Relaxed point defects in HfTaB4 (Cmcm)

Each is one defect in a periodic cell, named by the atoms that it adds and removes. Nearby atoms may have rearranged, and its site needn't be the most stable one. Unless it was free, the lattice is the bulk crystal's, which may come from another functional.

One interstitial H atom (B32HHf8Ta8), relaxed in r2SCAN with the lattice free:
49
Lattice="0.0024 -6.2309 -5.3927 -0.0013 -6.2331 5.3953 -6.7899 0.0039 -16.1796" pbc="T T T"
Hf -6.781 -5.45 -20.225
Ta -6.769 -3.854 -17.561
Ta -6.777 -10.135 -17.531
Hf -6.777 -7.038 -17.549
B -5.015 -5.459 -16.631
B -5.082 -7.004 -15.738
Ta -6.775 -8.553 -14.844
Hf -6.777 -5.452 -14.803
Ta -6.779 -2.332 -14.84
B -5.077 -10.124 -13.937
B -5.078 -7.005 -13.936
B -5.078 -3.893 -13.935
B -5.084 -8.567 -13.041
B -5.077 -5.453 -13.036
B -5.081 -2.34 -13.042
Hf -6.781 -7.006 -12.135
Ta -3.383 -7.02 -12.141
B -5.08 -8.567 -11.237
B -5.081 -5.454 -11.236
B -5.081 -2.339 -11.239
B -5.079 -10.128 -10.343
B -5.082 -7.008 -10.34
B -5.086 -3.893 -10.342
Hf -3.387 -8.569 -9.443
Ta -3.388 -5.445 -9.437
Hf -3.389 -2.336 -9.445
B -5.079 -7.009 -8.542
B -1.689 -7.013 -8.539
B -5.084 -5.456 -7.644
B -1.693 -5.455 -7.643
Hf -3.387 -10.125 -6.745
Ta -3.382 -7.019 -6.743
Hf -3.383 -3.895 -6.746
B -1.691 -8.566 -5.843
B -1.685 -5.455 -5.845
B -1.691 -2.343 -5.845
B -1.69 -7.01 -4.951
B -1.686 -3.894 -4.951
B -1.718 -10.109 -4.936
Ta -3.381 -5.449 -4.046
B -1.69 -7.012 -3.153
B -1.69 -3.891 -3.155
B -1.69 -10.122 -3.143
B -1.694 -8.571 -2.253
B -1.716 -5.458 -2.275
B -1.691 -2.341 -2.255
H -0.314 -5.407 -0.48
B -1.747 -5.461 -0.444
B -1.712 -7.027 0.455
